Relaxed structures from a DFT study of vanadium on W's site beside an adatom of H in free-standing monolayer 2H-WS2

They can include metastable forms and reference structures, such as a clean host or a free molecule. Learned potentials proposed many of the starting structures, and made any amorphous part.

A slab (HS72VW35, charge +2, net moment 2 μB), relaxed in r2SCAN+rVV10:
109
Lattice="19.0199 0 0 -9.5099 16.4717 0 0 0 19" pbc="T T F"
S 3.173 1.831 7.337
S 6.341 1.827 7.33
S 9.506 1.831 7.328
S 12.678 1.831 7.334
S 15.847 1.831 7.333
S -1.581 4.578 7.333
S 1.587 4.574 7.333
S 4.754 4.577 7.33
S 7.927 4.575 7.327
S 11.093 4.572 7.328
S 14.259 4.577 7.33
S -3.17 7.318 7.328
S -0.002 7.323 7.327
S 3.172 7.323 7.326
S 6.339 7.316 7.327
S 9.507 7.319 7.327
S 12.681 7.32 7.326
S -4.757 10.066 7.328
S -1.582 10.067 7.326
S 1.585 10.063 7.327
S 4.752 10.062 7.329
S 7.926 10.063 7.333
S 11.094 10.059 7.329
S -6.335 12.812 7.333
S -3.168 12.807 7.328
S -0.002 12.812 7.328
S 3.171 12.811 7.333
S 6.331 12.796 7.328
S 9.51 12.807 7.332
S -4.755 15.558 7.333
S -1.581 15.556 7.327
S 1.581 15.555 7.33
S 4.738 15.555 7.328
S 0.005 1.805 7.368
S -7.944 15.572 7.368
S 7.961 15.577 7.444
V 0.075 0.042 8.913
W 3.172 0.001 8.9
W 9.51 0.001 8.892
W 12.668 0 8.898
W 15.786 0.02 8.903
W 1.588 2.746 8.9
W 4.76 2.748 8.894
W 7.922 2.748 8.892
W 11.089 2.742 8.893
W -1.585 2.753 8.897
W 14.268 2.75 8.897
W 0.005 5.496 8.893
W 3.17 5.497 8.892
W 6.341 5.485 8.891
W 9.511 5.49 8.891
W 12.674 5.494 8.891
W 15.845 5.487 8.892
W -4.753 8.236 8.89
W -1.587 8.239 8.89
W 1.585 8.232 8.891
W 4.756 8.234 8.892
W 7.92 8.231 8.892
W 11.096 8.228 8.891
W -3.167 10.976 8.89
W 0.003 10.982 8.89
W 3.166 10.978 8.892
W 6.334 10.969 8.897
W 9.516 10.98 8.896
W 12.675 10.977 8.892
W -7.917 13.721 8.897
W -4.747 13.727 8.893
W -1.587 13.727 8.891
W 1.581 13.723 8.893
W 4.757 13.727 8.897
W 7.911 13.659 8.902
W -3.163 16.467 8.893
S 7.963 15.578 10.321
S 0.007 1.824 10.44
S -7.926 15.564 10.44
S 3.18 1.835 10.46
S 6.344 1.827 10.455
S 9.505 1.831 10.456
S 12.673 1.835 10.458
S 15.843 1.845 10.465
S -1.582 4.584 10.455
S 1.588 4.582 10.456
S 4.755 4.579 10.455
S 7.927 4.576 10.456
S 11.092 4.574 10.455
S 14.258 4.583 10.456
S -3.17 7.32 10.453
S -0.002 7.326 10.455
S 3.171 7.324 10.456
S 6.339 7.314 10.455
S 9.508 7.318 10.455
S 12.682 7.321 10.455
S -4.755 10.065 10.453
S -1.582 10.067 10.454
S 1.583 10.063 10.454
S 4.747 10.058 10.458
S 7.927 10.056 10.457
S 11.098 10.055 10.456
S -6.331 12.808 10.455
S -3.166 12.805 10.455
S -0.003 12.81 10.455
S 3.166 12.808 10.455
S 6.321 12.789 10.47
S 9.519 12.796 10.465
S -4.747 15.555 10.456
S -1.581 15.555 10.457
S 1.575 15.552 10.458
S 4.727 15.55 10.471
H 7.884 15.532 11.674

A slab (HS72VW35, charge +2), relaxed in r2SCAN+rVV10:
109
Lattice="19.0199 0 0 -9.5099 16.4717 0 0 0 19" pbc="T T F"
S 3.17 1.833 7.335
S 6.345 1.826 7.327
S 9.505 1.827 7.326
S 12.679 1.833 7.334
S 15.854 1.829 7.335
S -1.582 4.581 7.329
S 1.59 4.571 7.33
S 4.751 4.572 7.328
S 7.925 4.579 7.324
S 11.097 4.571 7.326
S 14.258 4.573 7.327
S -3.167 7.317 7.326
S -0.003 7.319 7.324
S 3.171 7.326 7.323
S 6.343 7.317 7.325
S 9.505 7.317 7.324
S 12.679 7.324 7.324
S -4.76 10.065 7.324
S -1.584 10.071 7.323
S 1.59 10.064 7.324
S 4.752 10.061 7.326
S 7.924 10.067 7.331
S 11.097 10.061 7.328
S -6.344 12.82 7.335
S -3.166 12.808 7.326
S -0.003 12.81 7.326
S 3.172 12.814 7.331
S 6.341 12.8 7.328
S 9.509 12.8 7.33
S -4.761 15.555 7.333
S -1.585 15.56 7.326
S 1.586 15.554 7.329
S 4.74 15.551 7.33
S 0.003 1.797 7.369
S -7.944 15.573 7.367
S 7.963 15.583 7.44
V 0.088 0.018 8.915
W 3.175 0.013 8.901
W 12.672 0.005 8.898
W 15.784 0.015 8.904
W 1.575 2.743 8.898
W 4.767 2.738 8.892
W 11.083 2.74 8.891
W 14.274 2.745 8.896
W -1.58 2.765 8.896
W 7.925 2.755 8.889
W 0.011 5.488 8.89
W 3.172 5.506 8.889
W 6.333 5.485 8.888
W 9.516 5.485 8.888
W 12.678 5.501 8.888
W 15.838 5.485 8.889
W -4.748 8.231 8.887
W -1.584 8.247 8.886
W 1.578 8.231 8.887
W 4.76 8.229 8.888
W 7.924 8.238 8.89
W 11.087 8.227 8.888
W -6.34 10.988 8.891
W -3.178 10.975 8.887
W 0.008 10.976 8.887
W 3.17 10.985 8.89
W 6.328 10.971 8.895
W 9.519 10.97 8.896
W -4.742 13.719 8.891
W -1.584 13.735 8.888
W 1.576 13.721 8.891
W 4.762 13.721 8.897
W 7.926 13.671 8.903
W 11.079 13.722 8.9
W -3.176 16.466 8.891
W 0.004 16.467 8.89
S 7.97 15.58 10.324
S 0.005 1.819 10.438
S -3.166 7.32 10.448
S -1.584 10.07 10.449
S -7.923 15.565 10.446
S 3.178 1.839 10.458
S 6.348 1.827 10.453
S 9.502 1.828 10.453
S 12.673 1.838 10.456
S 15.85 1.844 10.462
S -1.583 4.589 10.454
S 1.592 4.581 10.454
S 4.752 4.576 10.45
S 7.925 4.58 10.452
S 11.096 4.574 10.451
S 14.256 4.581 10.454
S -0.004 7.323 10.45
S 3.169 7.327 10.452
S 6.342 7.315 10.452
S 9.506 7.315 10.452
S 12.68 7.325 10.451
S -4.757 10.063 10.451
S 1.587 10.062 10.451
S 4.746 10.056 10.455
S 7.924 10.059 10.456
S 11.102 10.055 10.454
S -6.337 12.814 10.453
S -3.163 12.805 10.451
S -0.005 12.807 10.451
S 3.166 12.809 10.454
S 6.33 12.791 10.468
S 9.518 12.788 10.47
S 4.728 15.545 10.471
S -4.752 15.552 10.455
S -1.584 15.558 10.453
S 1.578 15.552 10.456
H 7.877 15.541 11.677

A slab (HS72VW35), relaxed in r2SCAN+rVV10:
109
Lattice="19.0199 0 0 -9.5099 16.4717 0 0 0 19" pbc="T T F"
S 3.167 1.828 7.345
S 6.338 1.829 7.338
S 9.509 1.83 7.337
S 12.68 1.83 7.342
S 15.849 1.838 7.339
S -1.58 4.571 7.341
S 1.585 4.573 7.338
S 4.754 4.573 7.338
S 7.924 4.574 7.337
S 11.095 4.575 7.337
S 14.265 4.577 7.339
S -3.168 7.319 7.336
S 0.001 7.32 7.336
S 3.17 7.319 7.337
S 6.34 7.319 7.337
S 9.51 7.32 7.337
S 12.681 7.32 7.337
S -4.755 10.067 7.336
S -1.584 10.066 7.336
S 1.586 10.065 7.335
S 4.755 10.062 7.337
S 7.926 10.064 7.342
S 11.097 10.064 7.339
S -6.341 12.816 7.341
S -3.17 12.812 7.337
S 0 12.811 7.335
S 3.171 12.811 7.34
S 6.338 12.804 7.334
S 9.518 12.805 7.339
S -4.756 15.556 7.338
S -1.586 15.556 7.337
S 1.583 15.557 7.337
S 4.749 15.557 7.334
S 0.009 1.799 7.372
S -7.946 15.578 7.372
S 7.967 15.58 7.426
V 0.062 0.035 8.917
W 6.341 -0.001 8.901
W 9.508 0 8.9
W 15.803 0.027 8.905
W -1.583 2.743 8.906
W 4.756 2.745 8.903
W 7.924 2.744 8.9
W 11.092 2.745 8.901
W 1.586 2.751 8.908
W 14.264 2.751 8.905
W -3.168 5.491 8.901
W 0.004 5.492 8.902
W 3.17 5.491 8.901
W 6.339 5.489 8.9
W 9.51 5.49 8.9
W 12.679 5.491 8.9
W -4.753 8.236 8.899
W -1.584 8.236 8.899
W 1.585 8.236 8.899
W 4.755 8.233 8.9
W 7.925 8.232 8.901
W 11.096 8.234 8.9
W -6.338 10.981 8.901
W -3.169 10.981 8.899
W 0.001 10.981 8.898
W 3.17 10.978 8.9
W 6.335 10.977 8.904
W 9.515 10.976 8.905
W -7.925 13.728 8.907
W -4.752 13.728 8.902
W -1.584 13.725 8.899
W 1.583 13.726 8.9
W 4.757 13.726 8.902
W 7.926 13.671 8.905
W -6.334 16.469 8.908
W 3.165 16.468 8.904
S 7.973 15.583 10.317
S 0.011 1.818 10.45
S 3.174 1.832 10.468
S 6.341 1.829 10.464
S 9.508 1.83 10.463
S 12.675 1.832 10.465
S 15.846 1.847 10.473
S -1.581 4.577 10.465
S 1.587 4.581 10.468
S 4.756 4.576 10.464
S 7.925 4.574 10.462
S 11.094 4.576 10.463
S 14.264 4.582 10.465
S -3.168 7.322 10.462
S 0.001 7.323 10.463
S 3.169 7.32 10.463
S 6.339 7.318 10.463
S 9.511 7.318 10.463
S 12.682 7.321 10.462
S -4.752 10.066 10.463
S -1.584 10.066 10.461
S 1.584 10.065 10.462
S 4.751 10.06 10.464
S 7.925 10.059 10.465
S 11.101 10.06 10.465
S -6.336 12.812 10.465
S -3.167 12.81 10.463
S -0.001 12.81 10.462
S 3.167 12.809 10.461
S 6.33 12.8 10.472
S 9.523 12.798 10.473
S -7.929 15.571 10.45
S -4.749 15.554 10.468
S -1.585 15.555 10.463
S 1.578 15.554 10.464
S 4.741 15.552 10.473
H 7.867 15.522 11.666

A slab (HS72VW35), relaxed in r2SCAN+rVV10:
109
Lattice="19.0199 0 0 -9.5099 16.4717 0 0 0 19" pbc="T T F"
S 3.161 1.824 7.83
S 6.336 1.829 7.817
S 9.511 1.83 7.816
S 12.685 1.829 7.826
S 15.857 1.82 7.845
S -1.583 4.564 7.829
S 1.581 4.567 7.823
S 4.753 4.572 7.817
S 7.924 4.574 7.814
S 11.096 4.574 7.817
S 14.267 4.57 7.824
S -3.169 7.317 7.817
S 0 7.317 7.817
S 3.17 7.319 7.815
S 6.341 7.321 7.816
S 9.51 7.321 7.817
S 12.68 7.32 7.817
S -4.757 10.067 7.817
S -1.584 10.065 7.814
S 1.588 10.067 7.816
S 4.759 10.069 7.82
S 7.927 10.07 7.826
S 11.092 10.07 7.824
S -6.348 12.817 7.828
S -3.172 12.812 7.817
S 0.003 12.812 7.816
S 3.18 12.816 7.827
S 6.353 12.821 7.841
S 9.506 12.821 7.845
S -4.763 15.557 7.823
S -1.586 15.556 7.815
S 1.59 15.557 7.82
S 4.771 15.561 7.84
S -0.001 1.781 7.882
S -7.967 15.579 7.882
S 7.959 15.576 7.918
V 0.006 0.002 9.427
W 3.174 0.001 9.397
W 6.34 -0.001 9.38
W 9.509 0 9.378
W 12.677 0.001 9.391
W 15.839 0.013 9.425
W 1.589 2.747 9.397
W 4.754 2.744 9.384
W 7.924 2.744 9.377
W 11.094 2.745 9.381
W 14.264 2.747 9.396
W 17.433 2.745 9.405
W -3.169 5.491 9.385
W 0.001 5.491 9.385
W 3.17 5.49 9.38
W 6.339 5.489 9.377
W 9.509 5.489 9.378
W 12.679 5.491 9.381
W -4.754 8.236 9.379
W -1.584 8.236 9.378
W 1.586 8.236 9.378
W 4.755 8.234 9.379
W 7.925 8.233 9.382
W 11.095 8.234 9.381
W -6.338 10.98 9.385
W -3.169 10.981 9.378
W 0.001 10.981 9.377
W 3.171 10.98 9.382
W 6.34 10.977 9.391
W 9.511 10.978 9.396
W -4.753 13.726 9.385
W -1.584 13.726 9.377
W 1.586 13.727 9.382
W 4.758 13.727 9.4
W 7.931 13.709 9.425
W 11.094 13.723 9.405
S 0.006 1.844 10.946
S 6.343 1.829 10.942
S 9.507 1.83 10.941
S 4.756 4.577 10.942
S 7.924 4.574 10.94
S 11.092 4.576 10.942
S 14.262 4.583 10.949
S -3.169 7.324 10.943
S 0.001 7.325 10.943
S 3.17 7.321 10.941
S 6.339 7.317 10.941
S 9.51 7.317 10.942
S 12.681 7.321 10.942
S -4.751 10.064 10.943
S -1.583 10.066 10.94
S 1.584 10.065 10.941
S 4.751 10.058 10.946
S 11.101 10.058 10.949
S -3.165 12.809 10.942
S -0.001 12.81 10.941
S 3.164 12.807 10.95
S -7.909 15.553 10.946
S -1.584 15.555 10.941
S 1.577 15.555 10.946
S 3.177 1.834 10.956
S 12.671 1.833 10.952
S 15.841 1.849 10.975
S -1.584 4.586 10.955
S 1.588 4.584 10.951
S 7.924 10.055 10.952
S -6.329 12.805 10.954
S 6.327 12.788 10.969
S 9.523 12.793 10.975
S -4.745 15.553 10.95
S 4.729 15.556 10.969
S 7.817 15.493 11.055
H 9.077 16.22 11.186

A slab (HS72VW35, charge +1, net moment 1 μB), relaxed in r2SCAN+rVV10:
109
Lattice="19.0199 0 0 -9.5099 16.4717 0 0 0 19" pbc="T T F"
S 3.171 1.831 7.338
S 6.342 1.828 7.332
S 9.507 1.829 7.332
S 12.679 1.831 7.339
S 15.852 1.832 7.338
S -1.581 4.579 7.333
S 1.588 4.573 7.334
S 4.753 4.574 7.333
S 7.925 4.576 7.33
S 11.095 4.573 7.332
S 14.261 4.575 7.333
S -3.168 7.318 7.331
S -0.001 7.32 7.33
S 3.171 7.322 7.329
S 6.341 7.317 7.331
S 9.508 7.318 7.331
S 12.68 7.322 7.33
S -4.758 10.066 7.33
S -1.584 10.068 7.329
S 1.587 10.064 7.33
S 4.753 10.062 7.332
S 7.925 10.064 7.337
S 11.097 10.061 7.333
S -6.343 12.818 7.338
S -3.169 12.81 7.331
S -0.002 12.811 7.331
S 3.171 12.812 7.336
S 6.339 12.801 7.331
S 9.513 12.802 7.334
S -4.759 15.556 7.336
S -1.585 15.558 7.331
S 1.584 15.556 7.334
S 4.742 15.553 7.331
S 0.005 1.801 7.37
S -7.945 15.574 7.367
S 7.964 15.581 7.434
V 0.081 0.025 8.916
W 3.173 0.007 8.904
W 9.51 -0.001 8.896
W 12.674 0 8.902
W 15.788 0.018 8.905
W 1.583 2.746 8.902
W 4.761 2.742 8.897
W 7.924 2.749 8.895
W 11.088 2.743 8.897
W 14.269 2.749 8.901
W -1.579 2.759 8.901
W 0.006 5.491 8.896
W 3.171 5.498 8.895
W 6.338 5.487 8.894
W 9.511 5.488 8.894
W 12.679 5.495 8.895
W 15.845 5.488 8.896
W -4.752 8.235 8.894
W -1.584 8.241 8.893
W 1.583 8.233 8.893
W 4.756 8.231 8.895
W 7.925 8.233 8.896
W 11.093 8.23 8.895
W -6.339 10.982 8.896
W -3.172 10.979 8.893
W 0.003 10.979 8.893
W 3.17 10.979 8.896
W 6.332 10.973 8.901
W 9.517 10.973 8.901
W -4.748 13.723 8.897
W -1.585 13.729 8.895
W 1.58 13.724 8.896
W 4.759 13.724 8.901
W 7.925 13.667 8.905
W 11.087 13.726 8.904
W -3.171 16.469 8.896
S 7.971 15.58 10.319
S 0.008 1.821 10.443
S 3.177 1.836 10.465
S 6.344 1.828 10.46
S 9.505 1.83 10.46
S 12.674 1.836 10.462
S 15.849 1.844 10.467
S -1.581 4.586 10.462
S 1.59 4.581 10.461
S 4.754 4.576 10.458
S 7.925 4.577 10.459
S 11.094 4.575 10.458
S 14.26 4.582 10.461
S -3.168 7.321 10.456
S -0.001 7.323 10.458
S 3.17 7.323 10.459
S 6.34 7.316 10.459
S 9.509 7.317 10.459
S 12.681 7.323 10.458
S -4.755 10.065 10.458
S -1.584 10.068 10.457
S 1.585 10.063 10.458
S 4.748 10.057 10.461
S 7.925 10.058 10.461
S 11.102 10.056 10.461
S -6.336 12.813 10.46
S -3.166 12.807 10.459
S -0.003 12.808 10.458
S 3.166 12.808 10.459
S 6.329 12.793 10.472
S 9.521 12.792 10.473
S 4.732 15.547 10.475
S -7.926 15.567 10.451
S -4.751 15.554 10.461
S -1.585 15.556 10.46
S 1.577 15.553 10.462
H 7.872 15.536 11.671

A slab (HS72VW35, charge +1, net moment 1 μB), relaxed in r2SCAN+rVV10:
109
Lattice="19.0199 0 0 -9.5099 16.4717 0 0 0 19" pbc="T T F"
S 3.155 1.821 7.823
S 6.337 1.832 7.807
S 9.514 1.829 7.805
S 12.683 1.828 7.816
S 15.856 1.823 7.837
S -1.587 4.563 7.819
S 1.58 4.573 7.812
S 4.755 4.571 7.807
S 7.923 4.573 7.804
S 11.096 4.577 7.806
S 14.269 4.569 7.815
S -3.17 7.32 7.807
S 0.002 7.316 7.808
S 3.168 7.318 7.805
S 6.341 7.324 7.804
S 9.512 7.32 7.806
S 12.678 7.319 7.806
S -4.755 10.065 7.807
S -1.587 10.064 7.804
S 1.588 10.07 7.804
S 4.761 10.068 7.809
S 7.925 10.069 7.815
S 11.092 10.072 7.815
S -6.351 12.815 7.819
S -3.172 12.814 7.808
S 0.006 12.811 7.805
S 3.178 12.816 7.816
S 6.354 12.824 7.832
S 9.507 12.819 7.837
S -4.758 15.553 7.812
S -1.587 15.555 7.806
S 1.59 15.56 7.809
S 4.773 15.561 7.832
S 0.001 1.78 7.878
S -7.968 15.581 7.878
S 7.955 15.574 7.91
W 6.34 0.005 9.371
W 9.506 -0.002 9.369
W 12.679 0 9.382
W 15.84 0.018 9.419
W -1.585 2.744 9.398
W 4.748 2.741 9.374
W 7.929 2.742 9.367
W 11.093 2.75 9.372
W 14.259 2.745 9.388
W 1.587 2.762 9.389
W -3.17 5.497 9.376
W -0.005 5.488 9.376
W 3.175 5.487 9.37
W 6.339 5.495 9.367
W 9.506 5.488 9.368
W 12.682 5.489 9.371
W -1.581 8.234 9.368
W 1.585 8.242 9.368
W 4.752 8.233 9.368
W 7.929 8.231 9.371
W 11.095 8.238 9.371
W 14.262 8.233 9.37
W -6.334 10.977 9.376
W -3.169 10.984 9.368
W -0.002 10.979 9.367
W 3.174 10.979 9.372
W 6.34 10.979 9.382
W 9.507 10.975 9.387
W -7.926 13.726 9.398
W -4.759 13.723 9.376
W -1.579 13.723 9.368
W 1.585 13.731 9.372
W 4.754 13.725 9.39
W 7.936 13.708 9.418
W -6.324 16.464 9.389
V 9.501 16.466 9.424
S 0.008 1.844 10.937
S 3.173 1.831 10.945
S 6.343 1.833 10.933
S 9.509 1.829 10.932
S 12.667 1.833 10.944
S -1.588 4.587 10.947
S 1.588 4.593 10.943
S 4.76 4.576 10.933
S 7.922 4.573 10.929
S 11.092 4.579 10.933
S 14.262 4.583 10.94
S -3.17 7.327 10.935
S 0.003 7.325 10.933
S 3.168 7.321 10.93
S 6.339 7.32 10.932
S 9.512 7.316 10.933
S 12.678 7.319 10.934
S -4.749 10.062 10.935
S -1.585 10.065 10.93
S 1.584 10.068 10.932
S 4.752 10.057 10.937
S 7.921 10.053 10.943
S 11.101 10.059 10.94
S -6.331 12.802 10.947
S -3.165 12.811 10.933
S 0.002 12.808 10.932
S 3.162 12.806 10.94
S -4.738 15.55 10.943
S -7.908 15.555 10.937
S -1.585 15.554 10.931
S 1.576 15.558 10.937
S 15.839 1.854 10.968
S 6.326 12.788 10.96
S 9.526 12.79 10.968
S 4.729 15.555 10.96
S 7.808 15.488 11.054
H 9.061 16.212 11.196

A slab (HS72VW35, charge +1, net moment 1 μB), relaxed in HSE06:
109
Lattice="18.9535 0 0 -9.4768 16.4142 0 0 0 19" pbc="T T F"
S 3.164 1.823 7.346
S 6.32 1.824 7.341
S 9.474 1.824 7.339
S 12.634 1.825 7.347
S 15.8 1.823 7.349
S -1.575 4.573 7.337
S 1.586 4.562 7.342
S 4.739 4.559 7.341
S 7.898 4.559 7.338
S 11.056 4.558 7.34
S 14.213 4.561 7.338
S -3.158 7.297 7.339
S 0.002 7.299 7.337
S 3.161 7.297 7.337
S 6.319 7.292 7.339
S 9.476 7.293 7.338
S 12.636 7.296 7.337
S -4.74 10.033 7.338
S -1.579 10.034 7.337
S 1.58 10.031 7.339
S 4.737 10.026 7.34
S 7.898 10.027 7.346
S 11.059 10.026 7.341
S -6.321 12.773 7.349
S -3.159 12.767 7.34
S -0.001 12.767 7.339
S 3.159 12.766 7.347
S 6.316 12.753 7.341
S 9.482 12.755 7.343
S -4.739 15.503 7.347
S -1.58 15.503 7.34
S 1.575 15.503 7.344
S 4.716 15.494 7.338
S 0.01 1.8 7.389
S -7.913 15.521 7.375
S 7.934 15.527 7.461
V 0.102 0.012 8.922
W 3.165 0.006 8.91
W 6.32 0.001 8.901
W 9.473 0.002 8.901
W 12.627 0 8.907
W 15.719 0.009 8.909
W 1.585 2.742 8.907
W 4.744 2.735 8.902
W 7.898 2.738 8.899
W 11.051 2.735 8.9
W 14.219 2.742 8.903
W -1.567 2.767 8.902
W 0.005 5.478 8.899
W 3.163 5.479 8.899
W 6.319 5.47 8.898
W 9.477 5.471 8.897
W 12.636 5.475 8.897
W 15.79 5.471 8.897
W -4.739 8.209 8.896
W -1.578 8.212 8.896
W 1.581 8.207 8.897
W 4.739 8.204 8.898
W 7.898 8.202 8.899
W 11.056 8.202 8.898
W -6.317 10.941 8.9
W -3.159 10.943 8.897
W 0 10.943 8.897
W 3.159 10.938 8.9
W 6.31 10.933 8.905
W 9.485 10.934 8.905
W 7.899 13.613 8.912
W -4.733 13.678 8.902
W -1.58 13.679 8.899
W 1.574 13.677 8.901
W 4.741 13.675 8.907
W 11.048 13.68 8.91
S 7.941 15.52 10.315
S 0.01 1.822 10.433
S 3.17 1.829 10.467
S 6.323 1.825 10.46
S 9.473 1.825 10.46
S 12.63 1.831 10.46
S 15.796 1.837 10.46
S -1.576 4.579 10.462
S 1.586 4.571 10.46
S 4.741 4.563 10.458
S 7.899 4.561 10.458
S 11.056 4.561 10.456
S 14.211 4.568 10.459
S -3.158 7.299 10.453
S 0.001 7.302 10.457
S 3.16 7.298 10.459
S 6.319 7.291 10.458
S 9.478 7.291 10.458
S 12.637 7.296 10.456
S -4.737 10.03 10.457
S -1.579 10.033 10.456
S 1.578 10.029 10.457
S 4.732 10.021 10.462
S 7.897 10.02 10.46
S 11.064 10.02 10.46
S 6.306 12.744 10.473
S 9.491 12.742 10.475
S -6.314 12.766 10.459
S -3.156 12.764 10.459
S -0.003 12.764 10.459
S 3.153 12.761 10.458
S -7.894 15.513 10.456
S -4.73 15.501 10.462
S -1.579 15.502 10.46
S 1.568 15.5 10.461
S 4.707 15.49 10.478
H 7.868 15.506 11.663

A slab (HS72VW35), relaxed in HSE06:
109
Lattice="18.9535 0 0 -9.4768 16.4142 0 0 0 19" pbc="T T F"
S 3.149 1.818 7.833
S 6.314 1.823 7.82
S 9.478 1.824 7.818
S 12.642 1.823 7.829
S 15.802 1.814 7.85
S -1.577 4.546 7.833
S 1.575 4.549 7.827
S 4.735 4.556 7.82
S 7.897 4.559 7.816
S 11.058 4.559 7.819
S 14.218 4.555 7.827
S -3.158 7.292 7.821
S 0 7.291 7.821
S 3.159 7.293 7.818
S 6.318 7.296 7.818
S 9.477 7.296 7.819
S 12.636 7.295 7.82
S -4.741 10.033 7.821
S -1.579 10.031 7.818
S 1.583 10.032 7.819
S 4.743 10.035 7.823
S 7.9 10.036 7.829
S 11.054 10.036 7.827
S -6.328 12.775 7.833
S -3.162 12.769 7.821
S 0.003 12.768 7.819
S 3.17 12.773 7.83
S 6.333 12.779 7.845
S 9.472 12.778 7.849
S -4.749 15.503 7.827
S -1.581 15.503 7.818
S 1.585 15.504 7.823
S 4.757 15.509 7.845
S -0.001 1.767 7.891
S -7.947 15.529 7.891
S 7.939 15.526 7.927
V 0.006 0.003 9.43
W 3.16 0.002 9.397
W 6.317 -0.001 9.379
W 9.476 0 9.377
W 12.633 0.001 9.389
W 15.786 0.015 9.426
W 1.582 2.735 9.397
W 4.737 2.735 9.382
W 7.896 2.735 9.375
W 11.055 2.736 9.379
W 14.214 2.738 9.395
W 17.372 2.733 9.407
W -3.158 5.472 9.384
W 0.001 5.471 9.385
W 3.158 5.471 9.379
W 6.317 5.47 9.375
W 9.476 5.471 9.375
W 12.635 5.472 9.379
W -4.737 8.207 9.377
W -1.579 8.207 9.377
W 1.58 8.207 9.376
W 4.738 8.206 9.376
W 7.897 8.205 9.379
W 11.057 8.206 9.379
W -6.317 10.943 9.384
W -3.158 10.943 9.377
W 0.001 10.943 9.375
W 3.16 10.943 9.38
W 6.318 10.94 9.389
W 9.478 10.94 9.395
W -4.738 13.679 9.385
W -1.579 13.679 9.376
W 1.58 13.679 9.381
W 4.743 13.681 9.399
W 7.906 13.663 9.425
W 11.053 13.677 9.406
S 0.007 1.834 10.941
S 6.321 1.824 10.936
S 9.474 1.824 10.934
S 12.626 1.828 10.945
S -1.579 4.57 10.95
S 1.583 4.568 10.945
S 4.74 4.561 10.936
S 7.897 4.559 10.933
S 11.054 4.561 10.935
S 14.212 4.568 10.943
S -3.158 7.299 10.937
S 0.001 7.299 10.936
S 3.159 7.295 10.935
S 6.317 7.292 10.934
S 9.477 7.292 10.935
S 12.637 7.296 10.936
S -4.734 10.03 10.937
S -1.578 10.032 10.934
S 1.578 10.03 10.935
S 4.734 10.024 10.939
S 7.896 10.02 10.945
S 11.062 10.023 10.943
S -6.308 12.761 10.949
S -3.154 12.765 10.936
S -0.001 12.766 10.935
S 3.153 12.763 10.943
S -7.885 15.502 10.941
S -4.729 15.5 10.945
S -1.579 15.502 10.935
S 1.572 15.502 10.939
S 3.167 1.828 10.952
S 15.785 1.845 10.971
S 6.305 12.744 10.963
S 9.49 12.747 10.971
S 4.713 15.502 10.963
S 7.784 15.436 11.057
H 9.037 16.158 11.184

A slab (HS72VW35, charge +2), relaxed in HSE06:
109
Lattice="18.9535 0 0 -9.4768 16.4142 0 0 0 19" pbc="T T F"
S 3.161 1.827 7.342
S 6.324 1.82 7.335
S 9.472 1.822 7.335
S 12.637 1.828 7.343
S 15.801 1.822 7.345
S -1.575 4.566 7.334
S 1.586 4.552 7.339
S 4.735 4.557 7.337
S 7.899 4.563 7.332
S 11.059 4.556 7.335
S 14.209 4.558 7.335
S -3.155 7.291 7.335
S -0.002 7.293 7.333
S 3.161 7.3 7.33
S 6.322 7.291 7.333
S 9.473 7.292 7.332
S 12.637 7.3 7.331
S -4.742 10.031 7.333
S -1.577 10.036 7.331
S 1.585 10.028 7.333
S 4.737 10.026 7.335
S 7.899 10.032 7.34
S 11.061 10.025 7.336
S -6.321 12.777 7.344
S -3.154 12.764 7.333
S -0.002 12.766 7.334
S 3.164 12.771 7.341
S 6.322 12.756 7.337
S 9.477 12.756 7.339
S -4.746 15.502 7.344
S -1.578 15.506 7.334
S 1.583 15.501 7.339
S 4.726 15.498 7.337
S 0.003 1.785 7.381
S -7.917 15.519 7.374
S 7.947 15.536 7.454
V 0.103 0.019 8.923
W 3.157 0.013 8.907
W 12.632 0.005 8.904
W 15.727 0.015 8.911
W 1.573 2.729 8.904
W 4.751 2.729 8.898
W 7.897 2.744 8.894
W 11.047 2.731 8.896
W 14.225 2.738 8.901
W -1.573 2.761 8.902
W 0.009 5.468 8.895
W 3.161 5.486 8.894
W 6.315 5.466 8.893
W 9.482 5.468 8.893
W 12.635 5.482 8.893
W 15.786 5.464 8.894
W -4.733 8.205 8.892
W -1.577 8.218 8.891
W 1.577 8.202 8.892
W 4.743 8.201 8.893
W 7.898 8.207 8.895
W 11.052 8.199 8.893
W -6.317 10.947 8.896
W -3.163 10.939 8.892
W 0.007 10.939 8.892
W 3.16 10.945 8.895
W 6.309 10.933 8.9
W 9.489 10.933 8.901
W 7.902 13.622 8.91
W -4.725 13.672 8.897
W -1.579 13.685 8.894
W 1.573 13.674 8.896
W 4.75 13.676 8.903
W 11.041 13.678 8.907
W -3.16 16.411 8.896
W 0.004 16.411 8.896
S 7.953 15.532 10.321
S 0.005 1.81 10.439
S -3.154 7.294 10.449
S 3.169 1.834 10.463
S 6.328 1.821 10.457
S 9.47 1.823 10.455
S 12.63 1.833 10.458
S 15.796 1.839 10.464
S -1.575 4.576 10.46
S 1.588 4.563 10.455
S 4.737 4.561 10.452
S 7.899 4.564 10.454
S 11.058 4.559 10.453
S 14.207 4.567 10.457
S -0.002 7.297 10.452
S 3.16 7.301 10.455
S 6.321 7.289 10.453
S 9.474 7.29 10.454
S 12.638 7.301 10.453
S -4.739 10.029 10.453
S -1.577 10.035 10.452
S 1.582 10.026 10.452
S 4.731 10.021 10.456
S 7.899 10.023 10.457
S 11.066 10.018 10.456
S 6.311 12.745 10.471
S 9.487 12.742 10.474
S -6.313 12.769 10.456
S -3.151 12.76 10.455
S -0.004 12.763 10.453
S 3.157 12.765 10.455
S -7.893 15.51 10.453
S -4.735 15.499 10.456
S -1.577 15.504 10.456
S 1.574 15.498 10.457
S 4.711 15.491 10.476
H 7.863 15.499 11.67
